Relaxed structures: Pm-3m YPd3(111) on Fm-3m Cu(111)

3 cells of YPd3(111) on 16 of Cu(111), with [11-2] along [10-1]; the film is strained by +0.9% and +0.9% in the plane and −0.7% along its normal. The learned potential PET-MAD placed the film on the substrate, for up to three pairs of terminations. DFT then relaxed up to 6 Å on each side of the interface, with the rest of the substrate held and the rest of the film rigid, and the same atoms of each slab alone.

The interface (96 Cu, 45 Pd and 15 Y atoms), relaxed in r2SCAN+rVV10:
156
Lattice="10.0957 0 0 -5.0479 8.7432 0 0 0 35.84" pbc="T T F"
Cu 1.262 0.724 6.983
Cu 3.787 0.724 6.983
Cu 6.31 0.724 6.983
Cu 8.834 0.724 6.983
Cu 0.001 2.909 6.983
Cu 2.524 2.909 6.983
Cu 5.048 2.909 6.983
Cu 7.572 2.909 6.983
Cu -1.261 5.095 6.983
Cu 1.262 5.095 6.983
Cu 3.786 5.095 6.983
Cu 6.31 5.095 6.983
Cu -2.523 7.281 6.983
Cu 0.001 7.281 6.983
Cu 2.525 7.281 6.983
Cu 5.048 7.281 6.983
Cu 0 1.452 9.011
Cu 2.524 1.452 9.011
Cu 5.048 1.452 9.011
Cu 7.572 1.452 9.011
Cu -1.262 3.638 9.011
Cu 1.262 3.638 9.011
Cu 3.786 3.638 9.011
Cu 6.31 3.638 9.011
Cu -2.524 5.824 9.011
Cu 0 5.824 9.011
Cu 2.524 5.824 9.011
Cu 5.048 5.824 9.011
Cu -3.786 8.009 9.011
Cu -1.262 8.009 9.011
Cu 1.262 8.009 9.011
Cu 3.786 8.009 9.011
Cu 0.005 0.002 11.043
Cu 2.529 0.002 11.043
Cu 5.053 0.002 11.043
Cu 7.577 0.002 11.043
Cu -1.257 2.188 11.043
Cu 1.267 2.188 11.043
Cu 3.791 2.188 11.043
Cu 6.315 2.188 11.043
Cu -2.519 4.374 11.043
Cu 0.005 4.374 11.043
Cu 2.529 4.374 11.043
Cu 5.053 4.374 11.043
Cu -3.781 6.559 11.043
Cu -1.257 6.559 11.043
Cu 1.267 6.559 11.043
Cu 3.791 6.559 11.043
Cu 1.278 0.731 13.084
Cu 3.795 0.728 13.095
Cu 6.329 0.733 13.096
Cu 8.847 0.728 13.087
Cu 0.014 2.922 13.078
Cu 2.534 2.912 13.098
Cu 5.058 2.911 13.083
Cu 7.581 2.911 13.095
Cu -1.246 5.102 13.098
Cu 1.275 5.1 13.095
Cu 3.807 5.098 13.093
Cu 6.321 5.1 13.101
Cu -2.502 7.275 13.078
Cu 0.015 7.284 13.094
Cu 2.527 7.281 13.077
Cu 5.063 7.286 13.087
Cu 5.083 1.447 15.14
Cu 0.037 1.483 15.108
Cu -1.233 3.63 15.141
Cu 1.282 3.632 15.15
Cu 3.821 3.627 15.142
Cu 6.317 3.618 15.143
Cu 2.577 5.815 15.137
Cu -3.713 7.994 15.106
Cu -1.24 7.997 15.141
Cu 1.3 8.018 15.144
Cu 3.778 7.976 15.107
Cu 2.555 1.443 15.176
Cu 7.632 1.446 15.179
Cu -2.493 5.81 15.155
Cu 0.041 5.824 15.171
Cu 5.084 5.846 15.175
Cu -5.03 8.721 16.961
Cu 7.551 4.311 17.128
Cu 2.518 4.363 17.128
Cu -0.002 8.687 17.131
Cu 6.359 2.131 17.211
Cu 1.303 2.163 17.241
Cu 3.859 2.183 17.204
Cu -0.004 4.379 17.214
Cu 5.041 4.414 17.197
Cu -1.248 6.534 17.216
Cu -3.722 6.596 17.243
Cu 1.367 6.579 17.169
Cu 2.548 0.029 17.285
Cu 7.632 0.02 17.264
Cu -1.174 2.191 17.284
Cu 3.846 6.559 17.335
Pd 5.362 0.226 19.539
Pd 7.771 1.602 19.483
Pd 2.744 1.674 19.463
Pd 0.29 3.111 19.462
Pd -2.237 4.624 19.534
Pd 5.325 5.964 19.486
Pd -2.301 7.416 19.471
Pd 2.718 7.478 19.494
Y 0.247 0.184 19.616
Pd 2.798 4.538 19.559
Y 5.311 3.101 19.701
Y 0.257 6.023 19.692
Y 3.609 0.186 21.843
Pd 1.094 1.647 21.849
Y -1.424 3.094 21.849
Pd -3.951 7.465 21.849
Pd 8.655 0.186 21.851
Pd 6.156 1.634 21.899
Pd 3.596 3.094 21.886
Pd 1.105 4.537 21.88
Pd 6.158 4.577 21.885
Pd -1.444 6.026 21.893
Y 3.622 6.022 21.872
Pd 1.101 7.489 21.89
Pd 1.937 0.188 24.201
Y 6.984 0.188 24.201
Pd -0.587 1.646 24.201
Pd 4.461 1.646 24.201
Y 1.937 3.103 24.201
Pd 6.984 3.103 24.201
Pd -0.587 4.56 24.201
Pd 4.461 4.56 24.201
Y -3.111 6.017 24.201
Pd 1.937 6.017 24.201
Pd -0.587 7.474 24.201
Pd 4.461 7.474 24.201
Y 0.25 0.19 26.527
Pd 5.289 0.191 26.536
Pd 2.784 1.634 26.537
Pd 7.831 1.661 26.538
Pd 0.241 3.106 26.536
Y 5.297 3.104 26.527
Pd -2.264 4.548 26.537
Pd 2.783 4.576 26.538
Y 0.249 6.019 26.527
Pd 5.289 6.02 26.536
Pd -2.265 7.49 26.538
Pd 2.784 7.463 26.537
Pd 8.659 0.192 28.806
Pd 1.096 1.648 28.806
Pd 6.144 1.646 28.805
Pd 3.611 3.106 28.806
Pd 1.096 4.561 28.805
Pd 6.144 4.563 28.806
Pd -1.437 6.02 28.806
Pd -3.952 7.475 28.805
Pd 1.096 7.477 28.806
Y 3.623 0.193 28.892
Y -1.425 3.108 28.892
Y 3.623 6.022 28.892

The strained slab of Pm-3m YPd3(111) alone (45 Pd and 15 Y atoms), relaxed in r2SCAN+rVV10:
60
Lattice="10.0957 0 0 -5.0479 8.7432 0 0 0 22.4" pbc="T T F"
Y 0.245 0.193 6.529
Y 5.293 3.107 6.529
Y 0.244 6.022 6.529
Pd 5.316 0.193 6.599
Pd 7.812 1.642 6.593
Pd 2.757 1.67 6.599
Pd 0.268 3.107 6.599
Pd -2.291 4.584 6.599
Pd 2.764 4.556 6.593
Pd 5.316 6.022 6.599
Pd -2.284 7.47 6.593
Pd 2.757 7.498 6.599
Y 3.613 0.197 8.87
Pd 8.675 0.199 8.865
Pd 1.08 1.639 8.868
Pd 6.132 1.667 8.865
Y -1.435 3.111 8.87
Pd 3.627 3.113 8.865
Pd 1.084 4.582 8.865
Pd 6.128 4.553 8.868
Pd -1.421 6.028 8.865
Y 3.613 6.026 8.87
Pd -3.964 7.496 8.865
Pd 1.081 7.468 8.868
Pd 1.933 0.199 11.201
Y 6.98 0.199 11.201
Pd -0.591 1.656 11.201
Pd 4.457 1.656 11.201
Y 1.933 3.113 11.201
Pd 6.98 3.113 11.201
Pd -0.591 4.57 11.201
Pd 4.457 4.57 11.201
Y -3.115 6.028 11.201
Pd 1.933 6.028 11.201
Pd -0.591 7.485 11.201
Pd 4.456 7.485 11.201
Y 0.245 0.2 13.526
Pd 5.285 0.202 13.536
Pd 2.78 1.644 13.537
Pd 7.827 1.672 13.537
Pd 0.237 3.116 13.536
Y 5.293 3.115 13.526
Pd -2.268 4.559 13.537
Pd 2.779 4.586 13.537
Y 0.245 6.029 13.526
Pd 5.285 6.03 13.536
Pd -2.269 7.5 13.537
Pd 2.78 7.473 13.537
Pd 8.655 0.202 15.806
Pd 1.092 1.659 15.806
Pd 6.14 1.657 15.805
Pd 3.607 3.116 15.806
Pd 1.092 4.571 15.805
Pd 6.14 4.573 15.806
Pd -1.441 6.031 15.806
Pd -3.956 7.486 15.805
Pd 1.092 7.488 15.806
Y 3.619 0.204 15.892
Y -1.429 3.118 15.892
Y 3.619 6.033 15.892
